Relaxed surfaces of CsTe4Y16Ni14Bi14 (Pm)

Miller indices refer to the conventional cell with roughly a = 7.8 Å, b = 4.5 Å, c = 35.0 Å, beta = 85.7°. A slab's termination, or an adsorbate's site, needn't be the most stable one. Unless it was free, the lattice is the bulk crystal's, which may come from another functional.

A (010) slab (42 Bi, 3 Cs, 42 Ni, 12 Te and 48 Y atoms), relaxed in r2SCAN+rVV10 with the first 49 atoms held:
147
Lattice="7.8402 0 0 2.6055 34.9502 0 0 0 27.7112" pbc="T T F"
Te 1.292 2.841 12.722
Y 3.933 4.354 12.722
Bi 6.529 6.345 12.722
Ni 3.915 7.22 12.722
Y 1.303 8.169 12.722
Bi 3.915 10.036 12.722
Ni 1.302 10.968 12.722
Y 6.528 11.889 12.722
Bi 1.302 13.753 12.722
Ni 6.529 14.683 12.722
Y 3.916 15.61 12.722
Bi 6.53 17.469 12.722
Ni 3.917 18.397 12.722
Y 9.143 19.329 12.722
Bi 3.918 21.185 12.722
Ni 9.145 22.113 12.722
Y 6.531 23.048 12.722
Bi 9.147 24.899 12.722
Ni 6.533 25.833 12.722
Y 3.919 26.769 12.722
Bi 6.542 28.622 12.722
Ni 3.921 29.494 12.722
Y 9.137 30.665 12.722
Te 3.926 32.159 12.722
Cs 2.584 0.085 14.989
Te 5.228 2.819 14.989
Y 7.815 4.363 14.989
Bi 2.607 6.337 14.989
Ni 7.834 7.221 14.989
Y 5.218 8.169 14.989
Bi 7.835 10.035 14.989
Ni 5.221 10.969 14.989
Y 2.608 11.889 14.989
Bi 5.222 13.752 14.989
Ni 2.609 14.683 14.989
Y 7.836 15.61 14.989
Bi 2.61 17.468 14.989
Ni 7.837 18.397 14.989
Y 5.223 19.329 14.989
Bi 7.838 21.185 14.989
Ni 5.225 22.113 14.989
Y 2.611 23.049 14.989
Bi 5.225 24.9 14.989
Ni 2.613 25.835 14.989
Y 7.84 26.764 14.989
Bi 2.606 28.633 14.989
Ni 7.839 29.501 14.989
Y 5.235 30.605 14.989
Te 7.836 32.174 14.989
Te 3.839 31.808 7.797
Te 1.5 3.375 7.882
Bi 3.945 10.104 8.011
Bi 1.337 13.776 8.013
Bi 6.556 17.48 8.01
Bi 3.932 21.182 8.011
Bi 9.148 24.872 8.015
Bi 6.543 6.521 8.056
Bi 6.543 28.533 8.092
Y 1.344 8.201 8.241
Y 6.571 11.919 8.237
Y 3.951 15.633 8.238
Y 9.169 19.341 8.241
Y 6.543 23.04 8.24
Y 3.915 26.718 8.238
Y 9.099 30.442 8.294
Ni 1.349 11.008 8.394
Ni 6.573 14.711 8.383
Ni 3.952 18.415 8.383
Ni 9.17 22.116 8.386
Ni 6.561 25.806 8.398
Ni 3.95 29.385 8.415
Y 4.082 4.555 8.53
Ni 3.969 7.375 8.453
Cs 2.2 0.117 9.868
Y 7.88 4.376 10.309
Ni 7.859 7.259 10.432
Ni 5.264 11.021 10.43
Y 2.601 11.898 10.433
Ni 2.649 14.714 10.433
Y 7.826 15.606 10.424
Ni 7.873 18.418 10.438
Y 5.209 19.314 10.423
Ni 5.256 22.122 10.443
Y 2.593 23.021 10.423
Ni 2.644 25.819 10.45
Y 7.828 26.717 10.446
Y 5.214 30.589 10.409
Te 7.833 32.153 10.363
Te 5.303 2.746 10.514
Bi 2.589 6.376 10.517
Y 5.219 8.214 10.475
Bi 7.829 10.03 10.465
Bi 5.207 13.744 10.459
Bi 2.587 17.45 10.46
Bi 7.809 21.158 10.463
Bi 5.195 24.861 10.47
Bi 2.591 28.565 10.498
Ni 7.845 29.477 10.491
Bi 6.512 6.392 17.201
Y 1.305 8.218 17.236
Bi 3.91 10.037 17.247
Bi 3.889 21.159 17.248
Bi 9.116 24.861 17.243
Bi 6.515 28.557 17.221
Ni 3.925 29.477 17.222
Te 1.367 2.79 17.253
Ni 3.941 7.265 17.282
Ni 1.345 11.024 17.281
Y 6.523 11.901 17.277
Bi 1.288 13.747 17.252
Ni 6.569 14.716 17.278
Y 3.907 15.608 17.286
Bi 6.508 17.452 17.251
Ni 3.953 18.42 17.273
Y 9.13 19.316 17.288
Ni 9.177 22.123 17.269
Y 6.513 23.022 17.288
Ni 6.564 25.819 17.265
Y 3.905 26.723 17.264
Y 9.121 30.588 17.302
Te 3.913 32.153 17.345
Y 3.98 4.397 17.407
Cs 6.303 0.125 17.978
Y 7.986 4.611 19.23
Ni 7.887 7.398 19.268
Ni 5.269 11.02 19.319
Ni 2.653 14.716 19.328
Ni 7.873 18.417 19.328
Ni 5.251 22.117 19.325
Ni 2.644 25.808 19.313
Ni 7.87 29.388 19.301
Y 5.191 30.434 19.418
Y 5.264 8.221 19.477
Y 2.651 11.927 19.475
Y 7.872 15.636 19.473
Y 5.25 19.343 19.471
Y 2.626 23.041 19.472
Y 7.842 26.717 19.477
Bi 2.624 28.542 19.624
Bi 2.629 6.532 19.663
Bi 7.866 10.118 19.704
Bi 5.257 13.782 19.699
Bi 2.637 17.483 19.702
Bi 7.854 21.183 19.701
Bi 5.229 24.874 19.696
Te 5.418 3.376 19.844
Te 7.758 31.823 19.911

A (21-2) slab (56 Bi, 4 Cs, 56 Ni, 16 Te and 64 Y atoms), relaxed in r2SCAN+rVV10 with the first 73 atoms held:
196
Lattice="11.9851 0 0 -5.1519 35.8321 0 0 0 27.8023" pbc="T T F"
Bi -0.87 19.108 11.769
Y 8.546 21.032 11.84
Bi 5.978 22.951 11.914
Y 3.409 24.878 11.985
Ni 9.404 8.676 12.099
Bi 0.841 26.792 12.061
Y -1.728 28.72 12.132
Ni 4.266 12.55 12.237
Bi -4.291 30.643 12.21
Y 5.125 32.686 12.255
Ni -0.871 16.391 12.382
Te 2.555 34.31 12.393
Ni 5.977 20.232 12.528
Te -0.008 4.276 12.592
Y 9.415 5.883 12.744
Ni 0.84 24.074 12.674
Bi 6.834 7.923 12.775
Ni 7.689 27.921 12.819
Y 4.267 9.819 12.855
Bi 1.697 11.748 12.924
Y -0.872 13.666 12.998
Ni 2.552 31.711 12.977
Bi 8.545 15.592 13.069
Y 5.976 17.513 13.142
Bi 3.408 19.435 13.215
Y 0.839 21.359 13.286
Bi -1.729 23.278 13.36
Y 7.687 25.205 13.431
Ni 1.697 9.003 13.544
Bi 5.119 27.119 13.506
Y 2.55 29.052 13.575
Bi -0.023 30.978 13.642
Ni 8.545 12.877 13.682
Y -2.593 33.068 13.675
Ni 3.407 16.718 13.828
Te 6.826 34.65 13.827
Te 4.26 4.621 14.021
Ni -1.73 20.559 13.974
Cs 6.819 1.821 14.137
Ni 5.118 24.401 14.12
Y 1.684 6.212 14.161
Bi -0.871 8.258 14.22
Y 8.542 10.146 14.297
Ni -0.018 28.25 14.264
Bi 5.976 12.076 14.37
Y 3.406 13.992 14.443
Ni 6.828 32.044 14.419
Bi 0.839 15.919 14.515
Y -1.731 17.84 14.587
Bi 7.687 19.762 14.661
Y 5.118 21.686 14.732
Bi 2.549 23.605 14.806
Y -0.019 25.532 14.877
Ni 5.975 9.33 14.991
Bi -2.587 27.446 14.953
Y 6.829 29.374 15.024
Ni 0.838 13.203 15.129
Bi 4.266 31.297 15.102
Y 1.697 33.339 15.147
Ni 7.686 17.045 15.274
Te -0.873 34.964 15.285
Ni 2.549 20.886 15.42
Te 8.549 4.929 15.484
Y 5.987 6.537 15.636
Ni -2.588 24.728 15.566
Bi 3.406 8.577 15.667
Y 0.839 10.473 15.747
Ni 4.26 28.575 15.711
Bi -1.731 12.402 15.816
Y 7.685 14.32 15.89
Ni -0.876 32.364 15.869
Bi 5.117 16.246 15.961
Y 2.548 18.167 16.034
Te 10.826 3.672 8.053
Cs 1.574 0.787 8.371
Bi 5.867 7.101 8.365
Bi 0.702 10.802 8.481
Ni 4.914 18.994 8.535
Bi 7.598 14.575 8.623
Y 8.481 5.325 8.742
Y 3.401 9.016 8.668
Bi 2.394 18.356 8.675
Ni -0.237 22.86 8.665
Y -1.734 12.827 8.807
Bi -2.754 22.201 8.817
Ni 6.622 26.697 8.797
Y 5.118 16.503 8.903
Y -0.029 20.382 9.025
Bi 4.099 26.056 8.956
Ni 1.491 30.576 9.004
Bi -1.018 29.915 9.135
Y 6.811 24.225 9.169
Te 5.997 33.41 9.196
Y 1.69 28.08 9.325
Te 3.236 3.886 9.416
Ni 0.862 8.205 9.417
Y -3.428 31.934 9.489
Ni 7.728 11.997 9.559
Ni 2.569 15.788 9.697
Ni -2.576 19.64 9.824
Y 0.672 5.253 9.868
Bi 10.29 7.438 9.856
Y 7.662 9.16 9.945
Bi 5.177 11.15 9.991
Ni 4.264 23.511 9.972
Y 2.539 12.928 10.062
Bi 0.049 14.97 10.114
Ni -0.868 27.356 10.108
Y 9.397 16.766 10.204
Bi 6.905 18.797 10.216
Ni 5.991 31.13 10.284
Y 4.228 20.652 10.403
Bi 1.751 22.661 10.354
Bi -3.387 26.502 10.498
Y -0.915 24.503 10.552
Ni 5.089 8.388 10.689
Y 5.94 28.345 10.698
Bi 3.464 30.344 10.703
Ni -0.029 12.259 10.812
Te -1.694 33.964 10.808
Y 0.818 32.256 10.883
Ni 6.834 16.087 10.958
Cs 10.271 1.159 11.063
Y 5.002 5.508 11.144
Ni 1.666 19.925 11.088
Te 7.627 3.933 11.17
Ni 8.511 23.763 11.233
Bi 2.559 7.579 11.348
Y 0.011 9.529 11.421
Ni 3.374 27.602 11.377
Bi 9.422 11.39 11.502
Y 6.857 13.349 11.555
Bi 4.275 15.216 11.647
Ni -1.745 31.397 11.558
Y 1.717 17.199 11.687
Bi 0.027 20.108 16.099
Y -2.589 21.987 16.188
Bi 6.884 23.94 16.253
Y 4.266 25.837 16.326
Ni 10.222 9.695 16.416
Bi 1.742 27.767 16.38
Y -0.875 29.681 16.46
Bi -3.412 31.617 16.503
Ni 5.084 13.556 16.581
Y 5.993 33.781 16.592
Ni -0.057 17.42 16.72
Te 3.387 35.308 16.76
Te 0.697 5.142 16.853
Y 10.285 6.972 16.917
Ni 6.785 21.271 16.868
Ni 1.659 25.074 16.989
Ni -3.469 28.9 17.129
Bi 7.692 8.834 17.173
Y 5.135 10.842 17.178
Ni 3.432 32.632 17.243
Y -0.01 14.72 17.313
Bi 2.522 12.675 17.378
Y 6.827 18.57 17.449
Bi 9.354 16.529 17.526
Cs 3.522 2.559 17.578
Bi 4.214 20.376 17.628
Ni 2.398 9.994 17.684
Y 1.763 22.407 17.667
Ni 9.284 13.851 17.836
Bi -0.888 24.201 17.767
Y -3.352 26.23 17.816
Bi 5.988 28.012 17.91
Ni 4.15 17.688 17.981
Y 3.508 30.016 17.952
Bi 0.869 31.835 17.994
Ni -0.954 21.54 18.123
Y -1.55 34.023 18.114
Y 2.305 7.221 18.178
Ni 5.897 25.337 18.266
Ni 0.766 29.167 18.393
Te 4.981 6.116 18.473
Y 9.403 11.142 18.548
Ni -4.368 32.953 18.532
Te -4.153 35.426 18.494
Bi -0.066 9.276 18.658
Y 4.236 15.006 18.707
Y -0.933 18.875 18.832
Bi 6.853 13.199 18.904
Y 5.767 22.685 18.932
Ni 6.98 10.585 18.987
Ni 1.81 14.477 19.145
Bi 1.699 17.083 19.058
Y 0.677 26.513 19.069
Bi 8.496 20.967 19.191
Y 7.578 30.329 19.205
Ni 8.635 18.353 19.28
Bi 3.355 24.751 19.256
Y 2.487 34.126 19.308
Bi -1.751 28.554 19.39
Bi 5.113 32.317 19.444
Te 0.112 35.694 19.886

A (21-1) slab (56 Bi, 4 Cs, 56 Ni, 16 Te and 64 Y atoms), relaxed in r2SCAN+rVV10 with the first 72 atoms held:
196
Lattice="11.9851 0 0 -1.7238 35.297 0 0 0 27.9835" pbc="T T F"
Ni 6.844 10.998 11.834
Bi 5.994 28.826 11.822
Bi 1.707 17.573 11.905
Bi 9.413 6.351 11.992
Y 3.424 30.858 12.034
Y -0.862 19.484 12.134
Y 6.842 8.226 12.223
Ni 5.988 26.062 12.206
Ni 1.707 14.814 12.294
Te 0.854 32.466 12.305
Bi 8.556 21.391 12.365
Bi 4.275 10.144 12.454
Y 5.987 23.305 12.594
Y 1.706 12.048 12.684
Ni 0.851 29.827 12.674
Ni 4.275 7.356 12.847
Ni 8.555 18.631 12.754
Bi 3.418 25.208 12.825
Bi 11.123 13.963 12.913
Te 6.848 2.93 12.979
Y 8.554 15.871 13.143
Y 0.849 27.128 13.053
Ni 3.418 22.448 13.214
Y 4.287 4.52 13.262
Ni 11.123 11.205 13.302
Bi 10.262 29.042 13.277
Bi 5.986 17.78 13.373
Bi 1.705 6.55 13.46
Y 7.691 31.122 13.48
Y 3.417 19.692 13.602
Y 11.124 8.434 13.695
Ni 10.266 26.272 13.673
Ni 5.985 15.022 13.762
Bi 0.849 21.598 13.833
Te 5.126 32.686 13.762
Bi 8.553 10.35 13.922
Y 10.265 23.513 14.062
Ni 5.128 30.041 14.138
Y 5.985 12.255 14.152
Ni 0.848 18.838 14.222
Cs 1.691 0.357 14.317
Ni 8.553 7.564 14.315
Bi 7.698 25.414 14.294
Te 11.116 3.157 14.431
Bi 3.416 14.17 14.381
Y 5.129 27.33 14.522
Y 0.847 16.078 14.611
Y 8.541 4.732 14.7
Ni 7.696 22.655 14.682
Ni 3.416 11.413 14.77
Bi 10.264 17.987 14.841
Bi 2.565 29.24 14.758
Bi 5.985 6.766 14.927
Y -0.004 31.272 14.97
Y 7.695 19.899 15.07
Ni 2.56 26.477 15.142
Y 3.414 8.641 15.159
Ni 10.264 15.229 15.23
Te 9.411 32.88 15.241
Bi 5.127 21.806 15.301
Bi 0.847 10.559 15.39
Y 2.558 23.72 15.529
Y 10.263 12.463 15.619
Ni 9.408 30.241 15.61
Ni 5.127 19.045 15.69
Ni 0.847 7.771 15.783
Bi 7.695 14.377 15.849
Bi -0.01 25.622 15.761
Te 3.42 3.345 15.914
Y 9.406 27.542 15.989
Y 5.126 16.286 16.079
Ni -0.01 22.863 16.15
Bi 2.46 24.538 8.322
Te 5.825 2.59 8.416
Bi 10.158 13.313 8.41
Y 5.052 22.868 8.427
Y 0.754 11.628 8.521
Ni 7.513 17.732 8.635
Ni -0.202 28.973 8.637
Cs 6.859 35.122 8.648
Ni 3.31 6.679 8.682
Bi 9.273 28.311 8.702
Y 7.685 15.225 8.844
Bi 4.977 17.091 8.76
Y 0.004 26.461 8.761
Bi 0.798 6.04 8.865
Ni 2.572 21.845 9.025
Ni 10.265 10.616 9.115
Te 4.312 31.809 9.056
Y 3.426 4.121 9.205
Y 6.875 30.318 9.217
Y 10.252 7.839 9.331
Bi 7.672 9.723 9.336
Y 2.546 19.091 9.25
Bi -0.042 20.928 9.256
Ni 9.443 25.65 9.476
Te 10.206 3.019 9.621
Ni 5.154 14.416 9.573
Y 9.403 22.799 9.658
Y 5.128 11.565 9.768
Bi 6.916 24.822 9.817
Bi 2.63 13.591 9.898
Ni 4.306 29.433 9.934
Ni 0.029 18.282 10.006
Ni 7.705 7.099 10.106
Y 4.277 26.617 10.078
Y -0.011 15.373 10.168
Y 7.577 4.119 10.344
Bi 9.497 17.391 10.322
Ni 6.812 22.072 10.321
Bi 1.79 28.621 10.297
Ni 2.519 10.866 10.432
Bi 5.189 6.268 10.473
Y 6.854 19.237 10.617
Y -0.861 30.513 10.626
Y 2.557 8.045 10.746
Te 8.617 32.235 10.695
Ni 9.409 14.624 10.849
Ni 1.704 25.85 10.766
Bi 4.31 21.14 10.908
Bi 0.003 9.899 11.004
Y 1.702 23.062 11.118
Y 9.412 11.827 11.208
Ni 8.545 29.622 11.24
Cs 3.418 35.218 11.215
Ni -0.035 7.174 11.349
Ni 4.247 18.442 11.273
Bi -0.845 24.947 11.379
Bi 6.859 13.708 11.472
Te 2.494 2.679 11.586
Y 8.575 26.911 11.59
Y -0.08 4.328 11.681
Y 4.293 15.681 11.667
Ni -0.91 22.247 11.729
Bi 6.866 29.461 16.194
Y 0.825 4.913 16.301
Bi 10.282 7.009 16.341
Ni 7.673 11.673 16.266
Bi 2.597 18.216 16.303
Y 4.28 31.574 16.442
Y 7.702 8.905 16.633
Y 0.012 20.108 16.565
Ni 6.802 26.722 16.604
Ni 2.516 15.501 16.703
Bi 9.433 22.006 16.749
Bi 5.131 10.784 16.838
Te 1.682 33.1 16.779
Y 6.86 23.967 16.995
Ni 1.721 30.428 17.025
Y 2.558 12.739 17.077
Ni 5.094 8.052 17.221
Ni 9.377 19.295 17.158
Te 7.541 3.497 17.311
Bi 4.253 25.743 17.283
Bi -0.056 14.512 17.397
Y 1.718 27.757 17.427
Y 5.117 5.289 17.499
Y 9.416 16.557 17.524
Ni 4.304 23.021 17.626
Ni 0.02 11.772 17.714
Bi -0.886 29.556 17.705
Cs 10.318 0.835 17.837
Bi 6.8 18.351 17.845
Bi 2.549 7.154 17.875
Ni -0.974 26.834 17.888
Ni 6.722 15.611 17.984
Y 8.679 31.735 17.965
Y 4.291 20.357 18.075
Y -0.005 9.07 18.167
Ni 5.879 30.614 18.341
Ni 1.624 19.516 18.449
Bi 1.728 22.272 18.366
Y -0.867 24.121 18.411
Ni 9.264 8.309 18.5
Bi 9.433 11.059 18.455
Y 6.818 12.894 18.511
Te 6.076 33.085 18.499
Y 9.144 5.498 18.757
Y 6.015 27.933 18.837
Y 1.686 16.727 18.925
Ni 8.465 23.275 18.89
Bi 8.611 26.052 18.866
Ni 4.15 12.066 18.976
Bi 4.303 14.844 18.956
Te -0.198 4.315 19.069
Ni 3.55 27.32 19.24
Y 0.704 31.716 19.195
Ni -0.739 16.157 19.317
Bi 3.411 29.912 19.25
Bi 6.758 7.482 19.414
Y 4.172 9.243 19.438
Bi -0.869 18.766 19.45
Y 8.438 20.493 19.358
Bi 1.736 11.215 19.718
Bi 6.026 22.47 19.655
Te 10.336 33.253 19.885

A (011) slab (42 Bi, 3 Cs, 42 Ni, 12 Te and 48 Y atoms), relaxed in r2SCAN+rVV10 with the first 53 atoms held:
147
Lattice="7.8402 0 0 2.6055 35.2429 0 0 0 29.7447" pbc="T T F"
Bi 2.61 17.323 12.446
Ni 7.837 18.244 12.565
Y 5.223 19.169 12.685
Te 1.292 2.526 12.812
Bi 7.838 21.009 12.924
Y 3.933 4.026 13.006
Ni 5.225 21.929 13.043
Y 2.611 22.857 13.163
Bi 6.529 6.001 13.262
Ni 3.915 6.869 13.375
Bi 5.225 24.693 13.401
Y 1.303 7.809 13.497
Ni 2.613 25.621 13.522
Y 7.84 26.541 13.641
Bi 3.915 9.661 13.737
Ni 1.302 10.586 13.857
Bi 2.606 28.395 13.881
Y 6.528 11.499 13.975
Ni 7.839 29.256 13.993
Y 5.235 30.35 14.135
Bi 1.302 13.347 14.215
Ni 6.529 14.269 14.335
Te 7.836 31.907 14.337
Y 3.916 15.189 14.454
Bi 6.53 17.032 14.693
Cs 5.19 34.744 14.705
Ni 3.917 17.953 14.812
Y 9.143 18.877 14.932
Te 5.228 2.213 15.056
Bi 3.918 20.717 15.171
Y 7.815 3.743 15.255
Ni 9.145 21.638 15.29
Y 6.531 22.566 15.411
Bi 2.607 5.701 15.509
Ni 7.834 6.578 15.622
Bi 9.147 24.401 15.649
Y 5.218 7.519 15.744
Ni 6.533 25.327 15.769
Y 3.919 26.255 15.889
Bi 7.835 9.368 15.984
Ni 5.221 10.295 16.104
Bi 6.542 28.093 16.127
Y 2.608 11.207 16.223
Ni 3.921 28.958 16.24
Y 9.137 30.118 16.39
Bi 5.222 13.055 16.462
Ni 2.609 13.978 16.582
Te 3.926 31.6 16.582
Y 7.836 14.898 16.701
Bi 2.61 16.74 16.94
Ni 7.837 17.662 17.06
Y 5.223 18.586 17.18
Te 1.292 1.943 17.307
Te 1.555 3.554 8.117
Bi 7.863 21.671 8.323
Y 5.408 19.779 8.452
Bi 6.551 6.757 8.657
Y 2.616 23.449 8.738
Bi 5.21 25.283 8.738
Ni 5.221 22.501 8.77
Y 4.097 4.757 8.881
Y 1.339 8.417 9.062
Bi 3.927 10.326 9.072
Ni 3.97 7.566 9.151
Ni 2.626 26.158 9.241
Y 7.824 27.075 9.192
Bi 2.587 28.899 9.287
Te 7.683 32.181 9.306
Y 6.541 12.084 9.534
Bi 1.29 13.953 9.546
Ni 1.334 11.173 9.569
Ni 7.844 29.71 9.695
Y 5.167 30.673 9.691
Cs 2.57 0.198 9.849
Y 3.834 15.811 9.946
Ni 6.545 14.808 10.041
Bi 6.539 17.513 10.145
Ni 3.934 18.55 10.348
Y 9.085 19.421 10.315
Te 5.341 2.73 10.627
Y 7.911 4.351 10.601
Bi 3.848 21.268 10.695
Ni 9.161 22.202 10.803
Y 6.503 23.137 10.9
Bi 2.593 6.316 11.076
Ni 7.861 7.198 11.113
Bi 9.111 24.943 11.175
Y 5.219 8.139 11.266
Ni 6.56 25.901 11.271
Y 3.901 26.796 11.385
Bi 7.822 9.94 11.501
Ni 5.253 10.929 11.599
Y 2.593 11.797 11.702
Bi 6.52 28.61 11.671
Ni 3.912 29.513 11.781
Y 9.103 30.702 11.828
Bi 5.18 13.639 11.959
Te 3.932 32.175 11.958
Ni 2.637 14.595 12.065
Y 7.845 15.461 12.199
Bi 7.826 20.402 17.411
Y 3.959 3.435 17.634
Ni 5.261 21.352 17.554
Bi 6.483 5.466 17.706
Y 2.603 22.25 17.686
Ni 3.919 6.314 17.901
Bi 5.204 24.079 17.876
Y 1.288 7.264 17.982
Ni 2.649 25.032 18.027
Y 7.833 25.919 18.14
Bi 3.898 9.064 18.216
Bi 2.598 27.757 18.328
Ni 1.338 10.041 18.376
Y 6.519 10.914 18.49
Ni 7.853 28.655 18.456
Bi 1.301 12.746 18.69
Y 5.221 29.748 18.666
Ni 6.578 13.703 18.828
Te 7.851 31.287 18.924
Y 3.948 14.59 18.957
Bi 6.486 16.495 19.226
Ni 3.898 17.359 19.332
Y 1.387 18.323 19.424
Y 7.882 3.438 19.51
Ni 9.205 21.134 19.602
Cs 5.304 34.16 19.628
Bi 3.978 20.131 19.806
Y 6.565 21.99 19.845
Te 5.339 2.05 19.932
Ni 7.852 6.188 19.894
Ni 6.573 24.761 20.057
Bi 2.587 5.266 20.167
Y 5.227 6.971 20.206
Bi 9.156 23.795 20.321
Y 3.929 25.641 20.329
Ni 5.242 9.764 20.396
Ni 3.96 28.319 20.502
Bi 7.836 8.828 20.669
Y 2.622 10.637 20.668
Bi 6.552 27.424 20.714
Y 9.124 29.33 20.756
Ni 2.668 13.454 20.887
Bi 5.225 12.421 21.13
Y 7.812 14.254 21.133
Ni 8.028 16.808 21.292
Te 3.849 30.685 21.368
Bi 2.645 16.095 21.478

A (21-1) slab (56 Bi, 4 Cs, 56 Ni, 16 Te and 64 Y atoms), relaxed in r2SCAN+rVV10 with the first 72 atoms held:
196
Lattice="11.9851 0 0 -1.7238 35.297 0 0 0 28.0468" pbc="T T F"
Bi 5.985 6.766 11.915
Y -0.004 31.272 11.957
Y 3.414 8.641 12.146
Y 7.695 19.899 12.058
Ni 2.56 26.477 12.129
Ni 10.264 15.229 12.217
Te 9.411 32.88 12.228
Bi 5.127 21.806 12.288
Bi 0.847 10.559 12.377
Y 2.558 23.72 12.517
Y 10.263 12.463 12.607
Ni 9.408 30.241 12.597
Ni 5.127 19.045 12.677
Bi -0.01 25.622 12.748
Ni 0.847 7.771 12.771
Bi 7.695 14.377 12.837
Te 3.42 3.345 12.902
Y 9.406 27.542 12.976
Y 5.126 16.286 13.066
Ni -0.01 22.863 13.137
Y 0.858 4.935 13.185
Ni 7.694 11.62 13.226
Bi 6.833 29.457 13.2
Bi 2.558 18.195 13.296
Bi 10.262 6.965 13.383
Y 4.263 31.537 13.404
Y -0.011 20.106 13.525
Y 7.695 8.848 13.618
Ni 6.838 26.687 13.596
Ni 2.557 15.436 13.685
Te 1.698 33.101 13.686
Bi 5.125 10.765 13.845
Bi 9.406 22.013 13.756
Y 6.837 23.928 13.985
Y 2.557 12.67 14.075
Ni 9.405 19.253 14.145
Ni 1.7 30.455 14.062
Cs 10.248 0.772 14.24
Ni 5.125 7.978 14.238
Bi 4.27 25.829 14.217
Bi -0.012 14.584 14.305
Te 7.688 3.572 14.355
Y 1.7 27.744 14.446
Y 9.404 16.493 14.534
Y 5.113 5.146 14.624
Ni 4.268 23.07 14.605
Ni -0.012 11.828 14.693
Bi -0.863 29.655 14.682
Bi 6.836 18.402 14.764
Bi 2.557 7.18 14.851
Y 8.553 31.687 14.893
Y 4.267 20.314 14.993
Y -0.015 9.056 15.082
Ni -0.868 26.892 15.065
Ni 6.836 15.644 15.153
Bi 1.699 22.22 15.224
Te 5.983 33.295 15.164
Bi 9.404 10.973 15.313
Y 6.835 12.877 15.543
Y -0.87 24.135 15.453
Ni 5.98 30.656 15.533
Ni 1.699 19.46 15.613
Ni 9.404 8.185 15.706
Bi 8.547 26.037 15.684
Te -0.008 3.759 15.838
Bi 4.267 14.792 15.773
Y 5.978 27.957 15.912
Y 1.698 16.7 16.002
Y 9.415 5.349 16.121
Ni 8.547 23.277 16.073
Bi 3.405 29.871 16.136
Ni 4.266 12.035 16.161
Te 2.395 3.005 8.341
Bi 6.721 13.722 8.334
Bi -0.944 24.897 8.324
Y 9.307 12.038 8.443
Cs 5.149 0.223 8.559
Ni -0.12 7.095 8.607
Ni 4.059 18.14 8.596
Bi 5.864 28.725 8.634
Ni 8.369 29.393 8.568
Bi 1.532 17.5 8.684
Y 8.593 26.876 8.675
Bi 9.353 6.454 8.789
Y 4.252 15.636 8.765
Ni -1.003 22.333 8.937
Ni 6.83 11.029 9.042
Te 0.892 32.205 8.998
Y -0.004 4.536 9.129
Y -0.877 19.521 9.208
Bi 8.47 21.329 9.2
Y 3.449 30.703 9.163
Y 6.821 8.254 9.254
Bi 4.236 10.135 9.256
Ni 5.981 26.056 9.391
Te 6.774 3.422 9.547
Ni 1.721 14.83 9.491
Y 5.99 23.317 9.619
Bi 3.396 25.138 9.647
Y 1.685 11.979 9.675
Bi 11.179 14.007 9.822
Ni 8.586 18.695 9.945
Ni 0.894 29.832 9.887
Ni 4.275 7.514 10.03
Y 0.856 27.024 9.979
Y 8.534 15.778 10.087
Bi 6.061 17.813 10.248
Bi 10.35 29.03 10.242
Y 4.148 4.532 10.266
Bi 1.759 6.682 10.398
Ni 11.069 11.28 10.353
Ni 3.434 22.538 10.391
Y 7.693 30.926 10.55
Y 3.378 19.634 10.593
Te 5.182 32.637 10.629
Y 11.111 8.461 10.67
Bi 0.897 21.638 10.698
Ni 10.27 26.253 10.672
Ni 5.973 15.035 10.774
Bi 8.556 10.315 10.928
Cs 1.711 0.336 11.133
Y 5.972 12.238 11.134
Y 10.248 23.477 11.051
Ni 0.808 18.868 11.209
Ni 5.115 30.015 11.169
Ni 8.52 7.587 11.271
Bi 7.721 25.389 11.314
Bi 3.425 14.121 11.392
Te 11.049 3.094 11.51
Y 5.137 27.287 11.489
Y 8.471 4.74 11.599
Y 0.874 16.087 11.59
Ni 3.366 11.425 11.733
Ni 7.635 22.663 11.657
Bi 10.278 17.936 11.823
Bi 2.577 29.174 11.78
Bi -0.822 18.64 16.233
Bi 6.857 7.422 16.261
Y 0.854 31.974 16.375
Y 8.564 20.501 16.482
Ni 3.388 27.121 16.535
Y 4.277 9.305 16.557
Ni 11.075 15.923 16.63
Bi 6.02 22.415 16.672
Te 10.248 33.491 16.731
Bi 1.707 11.191 16.756
Y 3.454 24.353 16.937
Ni 10.251 30.819 16.946
Y 11.117 13.154 17.002
Ni 1.666 8.463 17.144
Ni 5.951 19.715 17.085
Bi 0.876 26.23 17.074
Te 4.115 3.908 17.233
Bi 8.502 14.928 17.327
Y 1.692 5.703 17.423
Y 5.99 16.968 17.443
Y 10.226 28.151 17.369
Ni 0.834 23.51 17.538
Ni 8.579 12.187 17.636
Bi 7.655 29.972 17.635
Cs 6.889 1.248 17.759
Bi 11.106 7.563 17.795
Bi 3.371 18.754 17.778
Ni 7.579 27.241 17.827
Ni 3.299 16.019 17.905
Y 5.231 32.149 17.886
Y 0.915 20.788 17.972
Y 8.556 9.481 18.09
Bi 10.246 22.652 18.29
Ni 2.467 30.997 18.289
Ni 5.841 8.717 18.426
Bi 6.009 11.466 18.374
Y 3.393 13.295 18.418
Ni 10.196 19.928 18.384
Y 7.649 24.594 18.352
Te 2.61 33.468 18.478
Y 5.731 5.904 18.673
Ni 5.085 23.705 18.803
Bi 5.153 26.48 18.802
Y 2.593 28.352 18.811
Te 8.387 4.739 18.917
Ni 0.729 12.476 18.893
Bi 0.88 15.257 18.883
Y 10.244 17.144 18.852
Y 9.262 32.101 19.138
Ni 7.82 16.594 19.236
Y 4.971 20.937 19.248
Ni 0.106 27.574 19.174
Bi -0.038 30.213 19.195
Bi 3.335 7.887 19.338
Y 0.748 9.653 19.358
Bi 7.674 19.204 19.38
Bi 10.298 11.627 19.639
Y 0.116 24.772 19.687
Bi 2.581 22.949 19.755
Te 6.908 33.646 19.81
